Relaxed structures: Pmmn Cu3Sn(100) on Fm-3m K2Se(111)

2 cells of Cu3Sn(100) on 2 of K2Se(111), with [010] along [10-1]; the film is strained by −1.1% and −1.7% in the plane and +1.7% along its normal. The learned potential PET-MAD placed the film on the substrate, for up to three pairs of terminations. DFT then relaxed up to 6 Å on each side of the interface, with the rest of the substrate held and the rest of the film rigid, and the same atoms of each slab alone.

The interface (36 Cu, 20 K, 10 Se and 12 Sn atoms), relaxed in r2SCAN+rVV10:
78
Lattice="5.3996 0 0 0 9.3523 0 0 0 48" pbc="T T F"
K 2.698 1.564 7.143
K 5.398 6.24 7.143
Se 0 3.121 8.219
Se 2.7 7.797 8.219
K 0.006 0.008 9.35
K 2.705 4.685 9.35
K 0 3.117 11.538
K 2.7 7.794 11.538
Se 0 0 12.641
Se 2.7 4.676 12.641
K 2.7 1.559 13.743
K 0 6.235 13.743
K 0 0 15.947
K 2.7 4.676 15.947
Se 2.7 1.559 17.049
Se 0 6.235 17.049
K 0 3.117 18.151
K 2.7 7.794 18.151
K 2.7 1.559 20.356
K 0 6.235 20.356
Se 0 3.117 21.458
Se 2.7 7.794 21.458
K 0.002 0.007 22.428
K 2.708 4.662 22.569
K 2.715 7.782 24.71
K 0.03 3.117 24.87
Se 0.009 9.349 25.574
Se 2.749 4.658 26.043
K 2.7 1.39 26.723
K 0.054 6.467 26.965
Sn 2.819 4.342 28.911
Sn 2.834 8.906 29.645
Cu 1.563 2.113 29.84
Cu 4.106 2.106 29.824
Cu 0.127 4.219 29.798
Cu 0.133 8.657 29.845
Cu 1.529 6.513 29.882
Cu 4.128 6.508 29.889
Sn 0.132 1.131 31.843
Cu 2.833 1.232 31.937
Cu 1.527 3.47 31.973
Cu 4.134 3.468 31.965
Sn 0.132 5.768 31.987
Cu 2.831 5.874 32.001
Cu 1.534 8.123 31.96
Cu 4.132 8.123 31.96
Cu 1.468 1.939 34.11
Cu 4.2 1.939 34.109
Cu 1.487 6.633 34.149
Cu 4.179 6.633 34.15
Cu 0.134 8.818 34.097
Cu 0.134 4.112 34.166
Sn 2.835 4.274 34.167
Sn 2.833 8.971 34.162
Sn 0.135 1.099 36.309
Cu 1.475 3.425 36.338
Cu 4.19 3.426 36.339
Sn 0.135 5.775 36.309
Cu 1.475 8.101 36.338
Cu 4.19 8.102 36.339
Cu 2.834 1.261 36.355
Cu 2.834 5.937 36.355
Cu 1.428 1.919 38.507
Cu 4.24 1.92 38.507
Cu 0.134 4.188 38.494
Sn 2.834 4.249 38.489
Cu 1.428 6.595 38.507
Cu 4.24 6.596 38.507
Cu 0.134 8.864 38.494
Sn 2.834 8.925 38.489
Cu 2.834 1.234 40.591
Cu 1.459 3.443 40.594
Cu 4.208 3.445 40.593
Cu 2.834 5.91 40.591
Cu 1.459 8.119 40.594
Cu 4.208 8.121 40.593
Sn 0.132 1.117 40.93
Sn 0.132 5.793 40.93

The strained slab of Pmmn Cu3Sn(100) alone (36 Cu and 12 Sn atoms), relaxed in r2SCAN+rVV10:
48
Lattice="5.3996 0 0 0 9.3523 0 0 0 25.6" pbc="T T F"
Sn 2.838 4.25 7.083
Sn 2.838 8.926 7.083
Cu 1.485 1.931 7.389
Cu 4.191 1.931 7.389
Cu 0.138 4.143 7.386
Cu 1.485 6.607 7.389
Cu 4.191 6.607 7.389
Cu 0.138 8.819 7.386
Sn 0.138 1.106 9.506
Cu 2.838 1.186 9.482
Cu 1.548 3.452 9.503
Cu 4.128 3.452 9.503
Sn 0.138 5.782 9.506
Cu 2.838 5.863 9.482
Cu 1.548 8.128 9.503
Cu 4.128 8.128 9.503
Cu 1.499 1.953 11.677
Cu 4.178 1.952 11.677
Cu 0.138 4.114 11.677
Sn 2.838 4.294 11.719
Cu 1.499 6.629 11.677
Cu 4.178 6.628 11.677
Cu 0.138 8.79 11.677
Sn 2.838 8.97 11.719
Sn 0.139 1.1 13.853
Cu 2.838 1.262 13.9
Cu 1.479 3.426 13.883
Cu 4.194 3.427 13.883
Sn 0.139 5.776 13.853
Cu 2.838 5.938 13.9
Cu 1.479 8.102 13.883
Cu 4.194 8.103 13.883
Cu 0.138 4.189 16.038
Sn 2.838 4.25 16.033
Cu 0.138 8.865 16.038
Sn 2.838 8.926 16.033
Cu 1.432 1.92 16.052
Cu 4.244 1.921 16.051
Cu 1.432 6.596 16.052
Cu 4.244 6.597 16.051
Cu 2.838 1.235 18.135
Cu 1.463 3.444 18.139
Cu 4.212 3.446 18.138
Cu 2.838 5.911 18.135
Cu 1.463 8.12 18.139
Cu 4.212 8.122 18.138
Sn 0.136 1.118 18.474
Sn 0.136 5.794 18.474
